Relaxed structures: Pnma NiSi(001) on Pnma SrIn2O4(101)

3 cells of NiSi(001) on 1 of SrIn2O4(101), with [010] along [010]; the film is strained by −1.2% and −1.6% in the plane and +1.9% along its normal. The learned potential PET-MAD placed the film on the substrate, for up to three pairs of terminations. DFT then relaxed up to 6 Å on each side of the interface, with the rest of the substrate held and the rest of the film rigid, and the same atoms of each slab alone.

The interface (24 In, 30 Ni, 48 O, 30 Si and 12 Sr atoms), relaxed in r2SCAN+rVV10:
144
Lattice="3.2748 0 0 0 15.1403 0 0 0 50.4" pbc="T T F"
O 0.818 3.877 6.757
O 0.825 7.509 6.974
In 2.455 2.567 7.288
Sr 2.459 5.76 7.393
O 0.818 1.218 7.882
In 0.818 8.893 8.328
O 0.819 10.996 8.701
O 2.456 3.165 9.347
In 2.457 12.253 9.288
O 0.819 5.913 9.549
Sr 2.456 0.645 9.695
O 2.456 8.71 9.735
O 0.819 13.625 9.73
In 0.819 3.832 10.449
In 2.457 6.667 10.785
Sr 0.819 9.859 11.381
O 2.456 11.816 11.375
O 0.818 1.869 11.578
O 2.457 4.697 11.722
In 0.819 13.227 12.016
O 0.819 7.322 12.051
O 2.456 14.523 12.396
In 2.456 1.473 12.987
O 2.456 9.432 13.179
Sr 0.819 4.97 13.57
In 0.819 8.151 14.033
O 0.819 12.355 14.045
O 2.456 3.172 14.297
O 0.819 0.831 14.386
O 2.456 6.787 14.638
In 2.456 10.992 14.65
Sr 2.456 14.173 15.113
O 0.819 9.711 15.504
In 0.819 2.53 15.696
O 0.819 4.62 16.287
O 2.456 11.904 16.622
In 2.456 5.968 16.677
O 0.819 14.543 17.015
O 2.456 2.146 17.137
O 0.819 7.339 17.328
Sr 2.456 9.276 17.395
In 0.819 12.502 17.892
In 2.456 0.26 18.267
Sr 0.819 3.486 18.765
O 2.456 5.423 18.831
O 0.819 10.616 19.022
O 2.456 13.36 19.144
O 0.819 0.858 19.537
In 0.819 6.794 19.482
O 2.456 8.142 19.872
In 2.456 10.232 20.463
O 2.456 3.051 20.655
Sr 0.819 13.729 21.046
In 0.819 1.77 21.509
O 0.819 5.974 21.521
O 2.456 11.931 21.773
O 0.819 9.59 21.863
O 2.456 0.406 22.114
In 2.456 4.611 22.127
Sr 2.456 7.792 22.589
O 0.819 3.33 22.98
In 0.819 11.289 23.172
O 0.819 13.37 23.777
O 2.457 5.494 24.064
In 2.456 14.693 24.115
O 0.819 8.159 24.494
O 2.457 10.91 24.637
O 0.819 0.941 24.742
Sr 2.456 2.909 24.863
In 0.819 6.091 25.266
In 2.457 9.032 25.738
O 2.457 14.185 26.332
O 2.457 6.939 26.503
Sr 0.82 12.263 26.508
O 0.82 4.285 26.619
In 0.819 0.428 26.839
O 0.82 9.773 26.976
O 2.456 1.713 27.13
In 2.458 3.574 28.114
Sr 0.821 6.631 28.283
O 2.458 12.291 28.543
O 2.458 8.446 29.105
In 0.821 10.024 29.07
O 2.458 6.171 30.086
Si 2.458 12.394 30.194
Si 2.459 2.514 30.646
Si 2.458 7.766 30.671
Ni 0.821 0.936 31.196
Ni 0.821 11.028 31.269
Ni 0.821 5.866 31.417
Ni 0.821 13.44 31.587
Ni 0.821 3.361 31.968
Ni 0.821 8.447 31.988
Si 2.459 14.952 32.339
Si 2.459 10.051 32.529
Si 2.459 4.893 32.576
Si 0.821 1.658 33.392
Si 0.821 11.919 33.364
Si 0.821 6.778 33.485
Ni 2.459 13.415 34.032
Ni 2.459 3.256 34.081
Ni 2.459 8.371 34.073
Ni 2.459 0.757 34.692
Ni 2.459 10.905 34.718
Ni 2.459 5.811 34.763
Si 0.821 14.342 35.346
Si 0.821 4.225 35.36
Si 0.821 9.315 35.352
Si 2.459 2.435 36.249
Si 2.459 7.481 36.249
Si 2.459 12.528 36.249
Ni 0.821 0.858 36.885
Ni 0.821 5.905 36.885
Ni 0.821 10.952 36.885
Ni 0.822 3.381 37.556
Ni 0.822 8.428 37.556
Ni 0.822 13.475 37.556
Si 2.459 4.958 38.19
Si 2.459 10.005 38.19
Si 2.459 15.051 38.19
Si 0.824 1.73 39.077
Si 0.824 6.776 39.077
Si 0.824 11.823 39.077
Ni 2.461 3.301 39.721
Ni 2.461 8.348 39.721
Ni 2.461 13.395 39.721
Ni 2.46 0.794 40.363
Ni 2.46 5.841 40.363
Ni 2.46 10.887 40.363
Si 0.824 4.27 40.981
Si 0.824 9.317 40.981
Si 0.824 14.364 40.981
Si 2.459 2.435 41.954
Si 2.459 7.482 41.954
Si 2.459 12.528 41.954
Ni 0.822 0.889 42.478
Ni 0.822 5.936 42.478
Ni 0.822 10.983 42.478
Ni 0.822 3.455 43.142
Ni 0.822 8.502 43.142
Ni 0.822 13.548 43.142
Si 2.46 4.947 43.649
Si 2.46 9.994 43.649
Si 2.46 15.041 43.649

The slab of Pnma SrIn2O4(101) alone (24 In, 48 O and 12 Sr atoms), relaxed in r2SCAN+rVV10:
84
Lattice="3.2748 0 0 0 15.1403 0 0 0 35.84" pbc="T T F"
O 0.818 3.877 6.601
O 0.825 7.509 6.818
In 2.455 2.567 7.131
Sr 2.459 5.76 7.237
O 0.818 1.218 7.725
In 0.818 8.893 8.172
O 0.819 10.996 8.545
In 2.457 12.253 9.131
O 2.456 3.165 9.191
O 0.819 5.913 9.392
Sr 2.456 0.645 9.539
O 2.456 8.71 9.579
O 0.819 13.625 9.574
In 0.819 3.832 10.293
In 2.457 6.667 10.629
Sr 0.819 9.859 11.225
O 2.456 11.816 11.219
O 0.818 1.869 11.422
O 2.457 4.697 11.566
O 0.819 7.322 11.895
In 0.819 13.227 11.86
O 2.456 14.523 12.24
In 2.456 1.473 12.831
O 2.456 9.432 13.022
Sr 0.819 4.97 13.413
In 0.819 8.151 13.876
O 0.819 12.355 13.889
O 2.456 3.172 14.14
O 0.819 0.831 14.23
O 2.456 6.787 14.482
In 2.456 10.992 14.494
Sr 2.456 14.173 14.957
O 0.819 9.711 15.348
In 0.819 2.53 15.54
O 0.819 4.62 16.131
In 2.456 5.968 16.521
O 2.456 11.904 16.466
O 0.819 14.543 16.859
O 2.456 2.146 16.981
O 0.819 7.339 17.172
Sr 2.456 9.276 17.238
In 0.819 12.502 17.736
In 2.456 0.26 18.111
Sr 0.819 3.486 18.608
O 2.456 5.423 18.675
O 0.819 10.616 18.865
O 2.456 13.36 18.988
In 0.819 6.794 19.325
O 0.819 0.858 19.381
O 2.456 8.142 19.716
In 2.456 10.232 20.307
O 2.456 3.051 20.499
Sr 0.819 13.729 20.89
In 0.819 1.77 21.353
O 0.819 5.974 21.365
O 2.456 11.931 21.616
O 0.819 9.59 21.706
O 2.456 0.406 21.958
In 2.456 4.611 21.97
Sr 2.456 7.792 22.433
O 0.819 3.33 22.824
In 0.819 11.289 23.016
O 0.819 13.403 23.653
O 2.456 5.45 23.952
In 2.456 14.699 23.999
O 0.819 8.081 24.28
O 2.456 10.903 24.419
O 0.818 0.968 24.643
Sr 2.456 2.915 24.631
In 0.819 6.108 25.212
In 2.456 8.953 25.553
O 0.818 4.089 26.268
Sr 0.818 12.159 26.294
O 2.455 14.295 26.294
O 2.456 6.873 26.45
O 0.819 9.624 26.649
In 0.818 0.531 26.73
O 2.455 1.796 27.303
In 2.455 3.886 27.672
O 2.456 11.558 28.106
Sr 0.823 7.02 28.591
In 0.82 10.219 28.698
O 2.462 5.271 29.026
O 2.458 8.906 29.216

The strained slab of Pnma NiSi(001) alone (30 Ni and 30 Si atoms), relaxed in r2SCAN+rVV10:
60
Lattice="3.2748 0 0 0 15.1403 0 0 0 25.92" pbc="T T F"
Si 2.459 2.429 6.456
Si 2.459 7.476 6.456
Si 2.459 12.522 6.456
Ni 0.822 0.923 7.038
Ni 0.822 5.97 7.038
Ni 0.822 11.017 7.038
Ni 0.822 3.386 7.664
Ni 0.822 8.433 7.664
Ni 0.822 13.48 7.664
Si 2.459 4.948 8.216
Si 2.459 9.995 8.216
Si 2.459 15.042 8.216
Si 0.821 1.741 9.177
Si 0.821 6.788 9.177
Si 0.821 11.835 9.177
Ni 2.459 3.311 9.806
Ni 2.459 8.358 9.806
Ni 2.459 13.405 9.806
Ni 2.459 0.778 10.464
Ni 2.459 5.825 10.464
Ni 2.459 10.872 10.464
Si 0.821 4.251 11.094
Si 0.821 9.298 11.094
Si 0.821 14.344 11.094
Si 2.459 2.436 11.989
Si 2.459 7.483 11.989
Si 2.459 12.529 11.989
Ni 0.821 0.86 12.625
Ni 0.821 5.906 12.625
Ni 0.821 10.953 12.625
Ni 0.821 3.383 13.295
Ni 0.821 8.43 13.295
Ni 0.821 13.476 13.295
Si 2.459 4.959 13.93
Si 2.459 10.006 13.93
Si 2.459 15.053 13.93
Si 0.824 1.731 14.817
Si 0.824 6.778 14.817
Si 0.824 11.825 14.817
Ni 2.461 3.302 15.461
Ni 2.461 8.349 15.461
Ni 2.461 13.396 15.461
Ni 2.46 0.795 16.103
Ni 2.46 5.842 16.103
Ni 2.46 10.889 16.103
Si 0.823 4.272 16.721
Si 0.823 9.319 16.721
Si 0.823 14.365 16.721
Si 2.459 2.436 17.694
Si 2.459 7.483 17.694
Si 2.459 12.53 17.694
Ni 0.822 0.89 18.218
Ni 0.822 5.937 18.218
Ni 0.822 10.984 18.218
Ni 0.822 3.456 18.881
Ni 0.822 8.503 18.881
Ni 0.822 13.55 18.881
Si 2.46 4.949 19.388
Si 2.46 9.995 19.388
Si 2.46 15.042 19.388
